Relaxed structures from a DFT study of a Si vacancy near the interface of SiO2 on 4H-SiC(11-20)

They can include metastable forms and reference structures, such as a clean host or a free molecule. Learned potentials proposed many of the starting structures, and made any amorphous part.

A periodic cell (C80H4O57Si105, net moment 2 μB), relaxed in r2SCAN:
246
Lattice="10.6618 0 0 0 10.0772 0 0.455 0.5969 26.1351" pbc="T T T"
C 8.103 2.113 0.537
Si 2.825 0.122 0.647
C 2.826 2.045 0.588
C 6.431 9.51 0.641
Si 8.129 0.21 0.727
Si 1.019 2.615 0.771
Si 6.336 2.715 0.807
C 0.922 4.512 0.782
Si 4.571 5.171 0.768
Si 9.917 5.348 0.8
C 4.557 7.059 0.815
C 10.053 7.215 0.762
Si 6.333 7.634 0.798
C 1.101 9.495 0.776
C 6.34 4.598 0.871
Si 1.192 7.652 0.923
Si 9.014 2.735 2.142
Si 5.471 0.08 2.196
Si 0.135 0.169 2.23
Si 3.692 2.616 2.19
C 3.655 4.485 2.232
C 3.686 9.593 2.238
C 9.03 9.66 2.235
C 5.467 1.984 2.285
C 0.113 2.052 2.265
C 9.009 4.635 2.282
Si 1.898 5.131 2.294
Si 9.056 7.781 2.261
Si 7.23 5.264 2.371
C 1.974 6.996 2.413
C 7.231 7.19 2.432
Si 3.708 7.68 2.482
C 2.777 2.048 3.743
C 8.127 2.081 3.722
C 6.423 9.422 3.733
Si 2.797 0.171 3.756
Si 8.147 0.183 3.762
Si 1.002 2.674 3.796
Si 6.346 2.667 3.787
C 1.002 4.548 3.822
C 6.323 4.557 3.819
Si 4.537 5.127 3.758
Si 9.906 5.217 3.81
C 9.915 7.116 3.79
Si 1.016 7.711 3.832
C 6.783 7.885 3.765
C 1.028 9.603 3.77
C 7.204 7.203 5.125
Si 3.639 7.759 5.179
Si 0.135 0.174 5.309
C 5.465 2.024 5.299
C 0.117 2.063 5.326
Si 3.679 2.657 5.285
Si 9.005 2.703 5.29
C 3.665 4.547 5.317
C 8.994 4.599 5.323
Si 1.898 5.192 5.335
Si 7.216 5.255 5.287
C 1.896 7.085 5.342
Si 9.02 7.753 5.295
C 3.685 9.633 5.292
C 9.024 9.634 5.303
Si 5.481 10.19 5.266
C 4.572 7.107 6.724
Si 6.343 7.748 6.749
Si 2.797 0.171 6.836
Si 8.128 0.18 6.834
C 2.786 2.062 6.832
C 8.121 2.073 6.832
Si 6.346 2.691 6.833
C 6.347 4.597 6.833
Si 4.569 5.213 6.819
C 9.897 7.11 6.838
C 1.02 9.617 6.846
C 6.352 9.621 6.825
Si 1.009 2.689 6.86
C 1.007 4.575 6.867
Si 9.895 5.215 6.852
Si 1.018 7.73 6.859
C 7.235 7.109 8.31
Si 3.688 7.73 8.314
C 5.456 2.074 8.378
C 10.782 2.068 8.401
Si 3.677 2.694 8.363
Si 9.007 2.696 8.38
C 3.686 4.585 8.369
C 9.011 4.583 8.383
Si 1.908 5.211 8.392
Si 7.236 5.215 8.369
C 1.913 7.107 8.381
Si 9.013 7.736 8.366
C 3.686 9.615 8.363
C 9.01 9.623 8.373
Si 5.459 10.253 8.362
Si 10.787 10.252 8.385
C 2.786 2.063 9.894
C 8.116 2.071 9.918
Si 1.01 2.694 9.944
Si 6.341 2.695 9.925
C 1.024 4.582 9.934
C 6.355 4.584 9.916
Si 4.579 5.209 9.906
Si 9.91 5.214 9.912
C 4.585 7.103 9.853
C 9.914 7.11 9.903
Si 1.028 7.734 9.919
Si 6.359 7.734 9.87
C 1.011 9.626 9.925
C 6.343 9.623 9.902
Si 2.791 10.245 9.905
Si 8.12 10.253 9.91
Si 3.667 2.685 11.427
C 3.694 4.569 11.449
C 9.03 4.585 11.448
Si 7.252 5.213 11.449
C 1.925 7.109 11.449
C 7.272 7.111 11.412
Si 3.701 7.718 11.401
Si 9.046 7.74 11.445
C 3.677 9.607 11.443
C 9.005 9.627 11.447
Si 5.442 10.255 11.444
C 5.443 2.072 11.471
C 10.771 2.085 11.507
Si 9 2.696 11.457
Si 1.926 5.214 11.47
Si 10.781 10.262 11.47
C 2.736 2.04 12.909
C 4.645 7.042 12.879
Si 6.381 7.744 12.936
C 8.083 2.053 12.991
Si 6.329 2.694 13.031
C 1.079 4.627 13.045
C 6.376 4.577 13.009
Si 4.594 5.164 12.996
Si 9.946 5.235 12.964
C 9.949 7.118 12.993
Si 1.071 7.748 13.006
C 0.998 9.624 13.006
C 6.304 9.635 12.979
Si 2.764 10.236 12.982
Si 8.084 10.232 12.982
Si 1.017 2.729 13.059
Si 3.566 2.599 14.436
Si 8.973 2.734 14.441
Si 3.856 7.684 14.386
C 9.033 4.615 14.474
Si 7.283 5.305 14.49
C 2.073 7.212 14.531
C 7.258 7.166 14.492
Si 9.018 7.707 14.521
C 3.721 9.526 14.474
C 8.988 9.562 14.464
Si 10.699 10.219 14.514
C 5.354 2.044 14.561
C 10.719 2.039 14.585
C 3.723 4.504 14.59
Si 1.99 5.331 14.598
Si 5.448 10.225 14.575
H 8.494 9.938 15.369
H 2.867 2.085 15.628
O 4.757 7.263 15.723
O 0.957 5.062 15.826
O 9.696 6.928 15.849
O 3.062 9.485 15.802
O 6.197 9.469 15.833
O 5.469 2.696 15.877
O 6.433 5.012 15.856
Si 10.01 5.317 15.913
O 0.561 9.464 15.867
O 8.448 2.342 15.963
O 0.336 2.436 15.993
Si 4.986 4.288 15.996
Si 6.291 7.822 15.973
Si 1.79 8.41 15.969
Si 9.681 2.807 16.943
O 9.596 4.428 17.218
O 4.368 4.612 17.442
O 6.922 7.492 17.44
O 1.687 7.62 17.367
O 9.686 2.063 18.342
Si 7.164 8.103 18.939
Si 4.563 4.28 19.006
Si 1.743 7.793 18.973
O 8.609 8.853 18.988
O 5.863 9.036 19.203
O 4.01 2.812 19.307
O 3.315 8.042 19.27
O 6.13 4.325 19.379
O 0.63 8.909 19.368
O 3.745 10.431 19.686
Si 9.325 2.109 19.914
O 3.76 5.323 19.919
O 1.415 6.473 19.864
Si 4.42 9.013 19.926
Si 9.834 9.199 20.016
O 7.774 2.45 20.153
O 7.206 7.059 20.168
Si 3.314 1.751 20.278
O 1.721 1.988 20.263
O 9.69 0.656 20.469
O 10.178 3.205 20.733
Si 6.89 3.691 20.663
Si 2.482 5.705 20.827
Si 0.997 2.977 21.319
O 1.758 4.396 21.421
O 7.758 4.853 21.358
O 9.723 8.398 21.408
O 4.603 8.633 21.489
Si 7.187 6.336 21.618
O 3.713 1.812 21.841
O 5.827 3.228 21.763
O 3.034 6.596 22.071
O 5.669 6.333 22.196
Si 4.429 7.343 22.457
Si 5.012 2.211 22.694
O 1.005 2.295 22.798
O 8.107 7.002 22.771
Si 8.992 8.351 22.842
O 5.894 0.913 23.017
O 7.998 9.58 23.156
Si 7.191 0.657 23.95
O 8.061 2.032 23.952
O 4.462 7.826 24.004
O 10.138 8.271 23.988
O 4.566 2.92 24.062
O 10.038 3.767 24.067
Si 0.856 3.122 24.177
O 2.231 4.001 24.359
O 7.581 4.572 24.477
Si 8.637 3.309 24.767
Si 3.648 3.661 25.145
Si 10.316 8.972 25.428
O 6.488 10.454 25.412
Si 3.994 8.31 25.471
O 0.998 9.927 25.544
O 3.905 9.948 25.521
O 9.174 10.121 25.542
O 0.756 2.429 25.642
O 4.322 5.094 25.565
Si 7.767 5.792 25.565
O 7.479 7.426 25.618
O 9.38 5.642 25.695
H 6.013 2.909 25.771
O 2.498 7.708 25.752
H 1.902 5.515 26.05

A periodic cell (C80H4O57Si105, net moment 2 μB), relaxed in r2SCAN:
246
Lattice="10.6618 0 0 0 10.0772 0 0.455 0.5969 26.1351" pbc="T T T"
C 8.106 2.07 0.52
Si 2.84 0.163 0.624
C 2.84 2.086 0.588
Si 8.158 0.176 0.725
C 6.311 4.488 0.746
Si 4.574 5.165 0.7
C 4.637 7.052 0.702
C 10.148 7.207 0.69
C 6.504 9.387 0.719
C 1.122 9.52 0.747
Si 1.036 2.647 0.771
Si 6.32 2.628 0.755
C 0.957 4.538 0.778
Si 9.941 5.349 0.754
Si 6.506 7.41 0.828
Si 1.265 7.672 0.88
Si 8.998 2.739 2.122
Si 5.476 0.053 2.21
Si 0.152 0.195 2.217
Si 3.716 2.663 2.194
C 3.709 4.562 2.248
C 8.989 4.672 2.233
Si 7.168 5.269 2.2
Si 9.133 7.804 2.155
C 3.687 9.615 2.203
C 9.053 9.675 2.237
C 5.475 1.97 2.275
C 0.116 2.084 2.257
Si 1.932 5.171 2.289
Si 3.805 7.725 2.281
C 2.049 7.043 2.397
C 2.788 2.076 3.737
C 8.111 2.069 3.709
Si 8.109 0.146 3.762
Si 2.806 0.184 3.751
Si 1.004 2.706 3.788
Si 6.35 2.695 3.762
C 1.002 4.586 3.806
C 6.348 4.604 3.762
Si 9.887 5.241 3.777
Si 4.612 5.261 3.785
C 9.904 7.137 3.753
C 4.773 7.214 3.842
Si 1.042 7.742 3.812
C 6.336 9.422 3.795
C 1.034 9.632 3.762
C 6.164 7.886 4.129
C 7.114 7.218 5.184
Si 0.125 0.195 5.3
Si 5.452 0.178 5.301
C 0.111 2.089 5.317
C 5.459 2.084 5.301
Si 3.679 2.715 5.282
Si 8.992 2.716 5.276
C 3.683 4.614 5.302
C 8.983 4.622 5.303
Si 1.9 5.231 5.327
Si 7.2 5.276 5.276
C 1.913 7.126 5.343
Si 3.695 7.766 5.328
Si 8.961 7.773 5.257
C 3.676 9.646 5.307
C 9.008 9.649 5.3
Si 2.781 0.202 6.841
Si 8.115 0.201 6.839
C 2.782 2.098 6.827
C 8.113 2.096 6.83
Si 6.338 2.723 6.841
C 6.339 4.62 6.834
Si 9.882 5.237 6.838
C 9.858 7.133 6.812
Si 6.326 7.769 6.839
C 1.003 9.645 6.846
C 6.337 9.651 6.846
Si 1.001 2.717 6.855
C 1.002 4.606 6.859
Si 4.561 5.239 6.851
C 4.562 7.133 6.857
Si 0.995 7.755 6.851
Si 5.444 0.203 8.383
Si 10.776 0.2 8.389
C 5.446 2.099 8.386
C 10.775 2.094 8.4
Si 3.665 2.717 8.373
Si 8.999 2.718 8.379
C 3.671 4.604 8.386
C 9.004 4.606 8.379
Si 1.893 5.236 8.396
Si 7.229 5.237 8.378
C 1.887 7.132 8.389
C 7.231 7.131 8.365
Si 3.668 7.756 8.38
Si 9.003 7.757 8.372
C 3.667 9.645 8.381
C 8.999 9.646 8.377
C 2.774 2.086 9.904
C 8.107 2.092 9.921
Si 0.999 2.716 9.948
Si 6.33 2.716 9.934
C 1.012 4.603 9.939
C 6.344 4.605 9.923
Si 4.567 5.231 9.924
Si 9.899 5.235 9.914
C 4.569 7.125 9.901
C 9.902 7.131 9.909
Si 1.011 7.756 9.929
Si 6.346 7.755 9.907
C 0.997 9.648 9.932
C 6.33 9.645 9.92
Si 2.776 10.27 9.922
Si 8.109 10.274 9.918
Si 3.656 2.705 11.437
C 7.262 7.13 11.436
Si 3.688 7.738 11.433
C 5.433 2.092 11.48
C 10.761 2.105 11.51
Si 8.99 2.716 11.462
C 3.682 4.587 11.463
C 9.02 4.604 11.452
Si 1.914 5.234 11.477
Si 7.241 5.232 11.459
C 1.912 7.128 11.458
Si 9.034 7.759 11.454
C 3.664 9.628 11.46
C 8.992 9.646 11.455
Si 5.429 10.276 11.46
Si 10.768 10.282 11.478
C 2.725 2.058 12.919
C 4.634 7.059 12.904
C 8.073 2.07 12.998
Si 6.319 2.71 13.04
C 6.366 4.593 13.017
Si 4.584 5.181 13.01
Si 9.936 5.253 12.97
C 9.938 7.136 13.001
Si 1.059 7.765 13.014
Si 6.369 7.761 12.954
C 0.986 9.642 13.015
C 6.292 9.652 12.993
Si 8.072 10.25 12.992
Si 2.752 10.255 12.998
Si 1.007 2.746 13.063
C 1.068 4.644 13.051
Si 3.556 2.613 14.446
Si 8.965 2.75 14.449
Si 3.845 7.7 14.406
C 9.024 4.63 14.481
Si 7.274 5.32 14.497
C 2.062 7.226 14.536
C 7.249 7.18 14.5
Si 9.007 7.723 14.529
C 3.709 9.542 14.491
C 8.976 9.579 14.473
Si 10.688 10.235 14.522
C 5.346 2.058 14.57
C 10.712 2.056 14.587
C 3.713 4.518 14.602
Si 1.98 5.346 14.604
Si 5.438 10.239 14.59
H 8.483 9.954 15.378
H 2.861 2.095 15.639
O 4.748 7.277 15.742
O 0.947 5.077 15.832
O 3.049 9.493 15.819
O 6.189 9.479 15.846
O 5.463 2.709 15.885
O 6.425 5.024 15.862
Si 10.001 5.333 15.92
O 9.688 6.944 15.855
O 0.549 9.478 15.875
O 8.45 2.355 15.975
O 0.339 2.455 15.99
Si 4.98 4.3 16.004
Si 6.286 7.83 15.979
Si 1.774 8.418 15.973
Si 9.69 2.821 16.948
O 9.592 4.441 17.225
O 6.942 7.48 17.428
O 1.669 7.602 17.355
O 4.373 4.616 17.456
O 9.728 2.069 18.341
Si 7.195 8.09 18.924
Si 4.575 4.247 19.01
Si 1.768 7.761 18.959
O 8.643 8.834 18.966
O 3.352 7.993 19.212
O 5.897 9.032 19.172
O 4.025 2.775 19.288
O 6.137 4.271 19.391
O 0.67 8.885 19.373
O 3.731 10.391 19.621
Si 9.36 2.086 19.911
O 3.782 5.28 19.941
O 1.443 6.445 19.857
Si 4.439 8.988 19.864
Si 9.865 9.174 20
O 7.805 2.408 20.135
O 7.237 7.037 20.147
Si 3.333 1.706 20.251
O 1.744 1.969 20.255
O 9.729 0.63 20.453
Si 6.908 3.63 20.665
O 10.202 3.173 20.755
Si 2.5 5.678 20.832
Si 1.028 2.946 21.324
O 7.766 4.809 21.339
O 1.772 4.375 21.433
O 9.731 8.367 21.383
O 4.624 8.616 21.424
Si 7.215 6.299 21.59
O 3.756 1.733 21.807
O 5.89 3.119 21.785
O 3.059 6.587 22.06
O 5.697 6.322 22.167
Si 4.459 7.343 22.409
Si 5.022 2.137 22.708
O 8.162 6.929 22.743
O 1.062 2.246 22.796
Si 9.012 8.301 22.82
O 5.844 0.824 23.122
O 7.977 9.495 23.14
O 4.511 7.886 23.928
O 10.18 8.271 23.946
O 8.026 1.91 23.997
O 4.533 2.907 24.029
O 10.022 3.65 24.014
Si 7.172 10.604 23.997
Si 0.863 3.078 24.167
O 2.208 4 24.343
O 7.613 4.478 24.403
Si 8.637 3.208 24.744
Si 3.631 3.665 25.115
Si 4.09 8.363 25.405
Si 10.373 8.971 25.383
O 4.289 5.102 25.517
Si 7.8 5.703 25.476
O 7.528 7.335 25.51
O 1.03 9.959 25.507
O 3.937 10.002 25.497
O 9.201 10.084 25.539
O 6.529 10.191 25.466
O 0.767 2.442 25.657
H 6.016 2.707 25.745
O 9.417 5.574 25.652
O 2.596 7.751 25.721
H 1.934 5.535 26.04

A periodic cell (C80H4O57Si105, charge -1, net moment 3 μB), relaxed in r2SCAN:
246
Lattice="10.6618 0 0 0 10.0772 0 0.455 0.5969 26.1351" pbc="T T T"
C 8.103 2.121 0.54
Si 2.82 0.156 0.649
C 2.829 2.083 0.601
C 6.402 9.534 0.63
Si 8.096 0.211 0.744
Si 4.58 5.195 0.736
C 4.557 7.082 0.67
Si 1.025 2.639 0.79
Si 6.33 2.722 0.796
C 0.943 4.542 0.8
C 6.343 4.6 0.844
Si 9.929 5.365 0.816
C 10.029 7.235 0.793
Si 6.329 7.655 0.775
C 1.091 9.521 0.778
Si 1.183 7.681 0.934
Si 5.504 0.149 2.248
Si 0.11 0.172 2.244
Si 3.709 2.667 2.201
Si 9.019 2.738 2.154
C 3.691 9.621 2.21
C 5.467 2.05 2.28
C 0.117 2.06 2.272
C 3.695 4.556 2.252
C 9.026 4.634 2.283
Si 1.93 5.172 2.306
Si 3.795 7.733 2.284
Si 9 7.792 2.304
C 8.997 9.666 2.254
Si 7.24 5.223 2.35
C 2.037 7.042 2.408
C 7.158 7.13 2.443
C 2.795 2.061 3.747
C 8.137 2.116 3.725
Si 2.814 0.164 3.754
Si 8.009 0.212 3.771
Si 1.014 2.68 3.801
Si 6.354 2.683 3.795
C 6.35 4.548 3.827
C 1.021 4.565 3.826
Si 4.604 5.197 3.789
Si 9.916 5.221 3.815
C 4.829 7.123 3.781
C 9.933 7.119 3.795
C 6.381 7.393 3.796
Si 1.053 7.732 3.834
C 1.032 9.616 3.771
C 7.153 7.117 5.138
Si 5.517 0.186 5.177
Si 0.12 0.166 5.301
C 0.126 2.06 5.329
C 5.46 2.085 5.324
Si 3.692 2.686 5.293
Si 9.015 2.695 5.286
C 3.691 4.581 5.319
C 9.019 4.585 5.335
Si 1.924 5.212 5.336
Si 7.236 5.201 5.323
C 1.963 7.106 5.338
Si 3.764 7.743 5.291
Si 8.978 7.75 5.27
C 3.7 9.617 5.293
C 9.007 9.628 5.294
Si 2.808 0.165 6.82
Si 8.12 0.169 6.82
C 2.794 2.063 6.832
C 8.124 2.067 6.835
Si 6.347 2.688 6.847
Si 4.583 5.21 6.849
C 4.587 7.103 6.844
C 9.891 7.112 6.823
Si 1.029 7.737 6.845
Si 6.346 7.743 6.77
C 1.021 9.62 6.849
C 6.349 9.618 6.806
Si 1.018 2.688 6.856
C 1.023 4.581 6.869
C 6.356 4.58 6.867
Si 9.908 5.216 6.853
C 7.251 7.109 8.33
Si 5.462 10.244 8.345
C 5.459 2.063 8.39
C 10.788 2.068 8.405
Si 3.683 2.685 8.365
Si 9.011 2.69 8.374
C 3.69 4.576 8.388
C 9.022 4.58 8.389
Si 1.915 5.211 8.396
Si 7.248 5.215 8.38
C 1.911 7.106 8.39
Si 3.692 7.731 8.362
Si 9.023 7.737 8.363
C 3.685 9.616 8.373
C 9.012 9.624 8.375
Si 10.789 10.25 8.379
C 2.788 2.061 9.902
C 8.12 2.068 9.922
Si 1.014 2.692 9.943
Si 6.344 2.688 9.926
C 1.029 4.58 9.942
C 6.361 4.58 9.928
Si 4.585 5.207 9.917
Si 9.916 5.212 9.913
C 4.589 7.1 9.892
C 9.919 7.108 9.909
Si 1.029 7.734 9.92
Si 6.365 7.733 9.878
C 1.013 9.625 9.929
C 6.345 9.62 9.906
Si 2.793 10.244 9.905
Si 8.122 10.249 9.905
Si 3.668 2.681 11.429
C 7.278 7.108 11.423
Si 3.705 7.716 11.419
Si 9.049 7.739 11.444
Si 5.444 10.252 11.442
C 5.445 2.069 11.478
C 10.773 2.083 11.513
Si 9.002 2.693 11.455
C 3.697 4.564 11.46
C 9.035 4.582 11.453
Si 1.93 5.212 11.472
Si 7.257 5.21 11.453
C 1.929 7.107 11.456
C 3.678 9.605 11.452
C 9.006 9.625 11.45
Si 10.783 10.26 11.468
C 2.736 2.037 12.916
C 4.649 7.038 12.897
Si 6.384 7.742 12.939
C 8.085 2.05 12.994
Si 6.331 2.69 13.032
C 6.379 4.574 13.016
Si 4.598 5.161 13
Si 9.949 5.233 12.964
C 9.952 7.116 12.997
Si 1.073 7.746 13.005
C 0.999 9.623 13.01
C 6.306 9.632 12.983
Si 2.766 10.234 12.985
Si 8.085 10.229 12.98
Si 1.018 2.727 13.061
C 1.081 4.625 13.05
Si 3.568 2.596 14.438
Si 8.972 2.733 14.441
Si 3.859 7.682 14.395
C 9.036 4.613 14.477
Si 7.286 5.303 14.492
C 2.075 7.209 14.533
C 7.261 7.163 14.495
Si 9.021 7.705 14.52
C 3.722 9.523 14.479
C 8.988 9.56 14.466
Si 10.698 10.219 14.512
C 5.356 2.041 14.564
C 10.717 2.038 14.591
C 3.725 4.501 14.593
Si 1.991 5.328 14.598
Si 5.451 10.222 14.575
H 8.495 9.936 15.37
H 2.872 2.084 15.635
O 4.76 7.264 15.736
O 0.96 5.057 15.829
O 3.06 9.481 15.808
O 6.2 9.468 15.836
O 5.474 2.695 15.881
O 6.437 5.011 15.86
Si 10.013 5.316 15.912
O 9.7 6.927 15.851
O 0.56 9.468 15.868
O 8.443 2.345 15.965
O 0.33 2.429 16.006
Si 4.99 4.287 15.992
Si 6.297 7.82 15.972
Si 1.785 8.409 15.96
Si 9.672 2.808 16.948
O 9.596 4.43 17.22
O 4.369 4.616 17.435
O 6.939 7.488 17.433
O 1.662 7.61 17.35
O 9.656 2.074 18.353
Si 7.165 8.113 18.928
Si 4.563 4.282 18.997
Si 1.734 7.792 18.951
O 8.612 8.858 18.991
O 3.31 8.045 19.222
O 5.861 9.052 19.157
O 3.991 2.823 19.297
O 6.13 4.315 19.368
O 0.631 8.914 19.359
O 3.729 10.44 19.629
O 1.407 6.466 19.831
Si 9.313 2.112 19.931
O 3.764 5.335 19.9
Si 4.411 9.025 19.87
Si 9.838 9.198 20.02
O 7.765 2.453 20.19
O 7.19 7.075 20.16
Si 3.306 1.748 20.26
O 1.711 1.979 20.262
O 9.689 0.655 20.47
O 10.177 3.204 20.742
Si 6.876 3.702 20.674
Si 2.475 5.704 20.797
Si 0.999 2.973 21.324
O 1.764 4.393 21.394
O 7.741 4.874 21.353
O 9.746 8.39 21.407
O 4.594 8.647 21.428
Si 7.172 6.359 21.616
O 3.721 1.789 21.815
O 5.79 3.267 21.762
O 3.013 6.617 22.025
O 5.65 6.36 22.179
Si 4.403 7.371 22.409
Si 5.006 2.212 22.686
O 1.022 2.303 22.803
O 8.096 7.028 22.758
Si 9.002 8.366 22.842
O 5.92 0.931 22.963
O 8.027 9.616 23.106
Si 7.2 0.667 23.928
O 8.056 2.05 23.948
O 4.392 7.889 23.929
O 10.129 8.28 24.002
O 4.54 2.898 24.055
O 10.041 3.763 24.054
Si 0.863 3.136 24.185
O 2.234 4.021 24.35
O 7.606 4.593 24.467
Si 8.643 3.315 24.778
Si 3.646 3.666 25.148
O 6.477 10.401 25.35
Si 3.96 8.356 25.411
Si 10.294 8.987 25.449
O 4.329 5.098 25.544
O 3.865 9.993 25.491
O 9.152 10.133 25.545
Si 7.796 5.806 25.567
O 7.529 7.442 25.617
O 0.972 9.946 25.55
O 0.766 2.458 25.652
O 9.409 5.636 25.7
O 2.47 7.745 25.739
H 6.019 2.884 25.761
H 1.918 5.535 26.061

A periodic cell (C80H4O57Si105, charge -1, net moment 3 μB), relaxed in r2SCAN:
246
Lattice="10.6618 0 0 0 10.0772 0 0.455 0.5969 26.1351" pbc="T T T"
C 8.088 2.148 0.53
Si 2.774 0.188 0.621
C 2.805 2.114 0.594
C 4.525 7.114 0.638
C 6.39 9.563 0.607
Si 8.095 0.243 0.722
Si 4.56 5.226 0.726
Si 6.308 7.672 0.678
Si 1 2.668 0.787
Si 6.32 2.772 0.796
C 0.916 4.563 0.797
Si 9.898 5.381 0.822
C 9.994 7.252 0.777
C 1.057 9.542 0.764
C 6.33 4.649 0.851
Si 1.139 7.696 0.916
Si 5.423 0.176 2.148
Si 0.103 0.196 2.238
Si 3.692 2.704 2.2
Si 8.99 2.757 2.16
Si 3.717 7.756 2.236
C 3.651 9.652 2.178
C 8.996 9.683 2.228
C 0.097 2.085 2.272
C 5.454 2.067 2.273
C 3.69 4.595 2.252
C 8.991 4.666 2.295
Si 1.91 5.189 2.305
Si 8.985 7.804 2.298
Si 7.207 5.305 2.378
C 1.985 7.058 2.379
C 7.117 7.227 2.351
C 6.163 7.912 3.401
Si 2.789 0.184 3.746
C 2.787 2.078 3.739
C 8.106 2.07 3.729
C 4.773 7.221 3.707
C 6.31 9.457 3.658
Si 8.089 0.151 3.762
Si 1.003 2.697 3.807
Si 6.351 2.714 3.807
C 1.013 4.578 3.825
Si 9.899 5.236 3.834
Si 4.631 5.269 3.783
C 9.904 7.13 3.799
Si 1.021 7.734 3.834
C 1.018 9.623 3.762
C 6.361 4.606 3.858
Si 0.115 0.158 5.305
C 5.473 2.031 5.305
C 0.129 2.052 5.329
Si 3.7 2.691 5.284
Si 9.009 2.685 5.303
C 3.711 4.597 5.304
Si 1.931 5.211 5.338
C 1.963 7.106 5.326
Si 3.764 7.743 5.287
C 3.684 9.621 5.283
C 9 9.615 5.291
Si 5.471 10.192 5.262
C 9.032 4.561 5.351
Si 7.266 5.314 5.389
Si 8.922 7.683 5.359
Si 2.802 0.165 6.829
C 8.131 2.046 6.846
C 2.806 2.063 6.827
C 4.605 7.097 6.831
Si 6.451 7.662 6.769
C 1.022 9.608 6.843
C 6.351 9.594 6.815
Si 8.12 10.226 6.827
Si 1.026 2.681 6.858
Si 6.358 2.668 6.855
C 6.362 4.545 6.89
C 1.043 4.567 6.873
Si 4.603 5.209 6.854
Si 9.927 5.194 6.866
C 9.939 7.083 6.863
Si 1.044 7.718 6.856
C 5.463 2.04 8.399
C 10.798 2.051 8.405
Si 3.694 2.676 8.372
Si 9.02 2.673 8.383
C 3.702 4.564 8.39
C 9.035 4.556 8.4
Si 1.93 5.199 8.402
Si 7.256 5.184 8.403
C 1.933 7.093 8.398
C 7.273 7.071 8.39
Si 3.716 7.714 8.356
Si 9.036 7.706 8.379
C 3.687 9.601 8.37
C 9.018 9.599 8.375
Si 5.467 10.218 8.356
Si 10.793 10.233 8.382
C 2.795 2.045 9.904
C 8.127 2.047 9.928
Si 1.022 2.676 9.946
Si 6.349 2.668 9.934
C 1.04 4.564 9.947
C 6.369 4.555 9.948
Si 4.596 5.19 9.921
Si 9.926 5.195 9.922
C 4.602 7.083 9.896
C 9.934 7.09 9.928
Si 1.041 7.715 9.925
Si 6.378 7.708 9.896
C 1.019 9.608 9.931
C 6.353 9.598 9.911
Si 2.798 10.228 9.907
Si 8.129 10.228 9.908
Si 3.676 2.664 11.432
C 7.286 7.089 11.447
Si 3.714 7.698 11.42
Si 5.451 10.233 11.446
C 5.451 2.048 11.486
C 10.78 2.066 11.516
Si 9.008 2.676 11.46
C 3.705 4.547 11.464
C 9.043 4.564 11.462
Si 1.938 5.196 11.476
Si 7.264 5.193 11.467
C 1.939 7.09 11.463
Si 9.057 7.719 11.456
C 3.684 9.588 11.453
C 9.013 9.607 11.454
Si 10.788 10.243 11.469
C 2.742 2.02 12.918
C 4.656 7.022 12.902
C 8.09 2.033 12.999
Si 6.335 2.672 13.039
C 6.385 4.556 13.029
Si 4.605 5.145 13.004
Si 9.956 5.217 12.971
C 9.96 7.1 13.009
Si 1.08 7.729 13.009
Si 6.392 7.724 12.951
C 1.005 9.606 13.012
C 6.311 9.614 12.989
Si 2.772 10.217 12.986
Si 8.09 10.212 12.983
Si 1.024 2.711 13.063
C 1.088 4.608 13.055
Si 3.572 2.58 14.44
Si 8.977 2.718 14.443
Si 3.863 7.665 14.398
C 9.042 4.598 14.485
Si 7.291 5.286 14.502
C 7.267 7.147 14.508
C 2.08 7.193 14.537
Si 9.027 7.689 14.529
C 3.727 9.507 14.482
C 8.993 9.544 14.469
Si 10.702 10.204 14.511
C 5.36 2.025 14.571
C 10.721 2.023 14.594
C 3.73 4.485 14.595
Si 1.996 5.312 14.601
Si 5.455 10.207 14.578
H 8.501 9.923 15.373
H 2.874 2.071 15.637
O 4.761 7.249 15.741
O 0.966 5.042 15.835
O 3.064 9.466 15.811
O 6.203 9.453 15.842
O 5.475 2.681 15.888
O 6.441 4.995 15.872
Si 10.02 5.301 15.918
O 9.705 6.912 15.861
O 0.564 9.457 15.869
O 8.445 2.33 15.968
O 0.334 2.412 16.01
Si 4.992 4.273 15.991
Si 6.299 7.805 15.974
Si 1.786 8.396 15.958
Si 9.675 2.795 16.948
O 9.603 4.416 17.227
O 4.357 4.609 17.429
O 6.935 7.475 17.439
O 1.65 7.603 17.352
O 9.649 2.063 18.356
Si 1.709 7.798 18.948
Si 7.148 8.119 18.923
Si 4.546 4.292 18.992
O 8.589 8.874 18.99
O 5.84 9.056 19.138
O 3.283 8.057 19.227
O 3.971 2.837 19.308
O 6.112 4.325 19.367
O 0.607 8.921 19.355
O 3.717 10.452 19.624
O 1.381 6.474 19.832
Si 9.298 2.119 19.928
O 3.746 5.353 19.887
Si 4.395 9.034 19.858
Si 9.817 9.211 20.017
O 7.75 2.461 20.187
O 7.169 7.088 20.161
Si 3.288 1.754 20.261
O 1.692 1.979 20.265
O 9.67 0.666 20.481
O 10.161 3.215 20.738
Si 6.859 3.71 20.669
Si 2.457 5.713 20.788
Si 0.982 2.982 21.319
O 1.755 4.398 21.386
O 7.723 4.881 21.351
O 9.718 8.404 21.404
O 4.588 8.656 21.415
Si 7.151 6.365 21.611
O 3.702 1.792 21.818
O 5.773 3.275 21.759
O 2.995 6.628 22.015
O 5.631 6.366 22.18
Si 4.385 7.382 22.393
Si 4.983 2.229 22.685
O 1.001 2.322 22.803
O 8.079 7.032 22.75
Si 8.973 8.375 22.836
O 5.901 0.952 22.977
O 7.99 9.618 23.121
Si 7.189 0.697 23.927
O 8.06 2.07 23.932
O 4.361 7.916 23.909
O 10.107 8.294 23.99
O 4.517 2.919 24.052
O 10.027 3.799 24.05
Si 0.845 3.163 24.179
O 2.214 4.051 24.342
O 7.581 4.604 24.46
Si 8.631 3.34 24.768
Si 3.624 3.695 25.14
Si 3.918 8.379 25.384
Si 10.263 8.998 25.436
O 6.454 10.503 25.369
O 4.312 5.122 25.536
Si 7.767 5.826 25.547
O 7.47 7.456 25.509
O 0.928 9.976 25.543
O 3.833 10.02 25.471
O 9.116 10.146 25.523
O 0.747 2.484 25.646
O 9.378 5.661 25.701
O 2.428 7.774 25.713
H 6.003 2.946 25.76
H 1.886 5.558 26.056
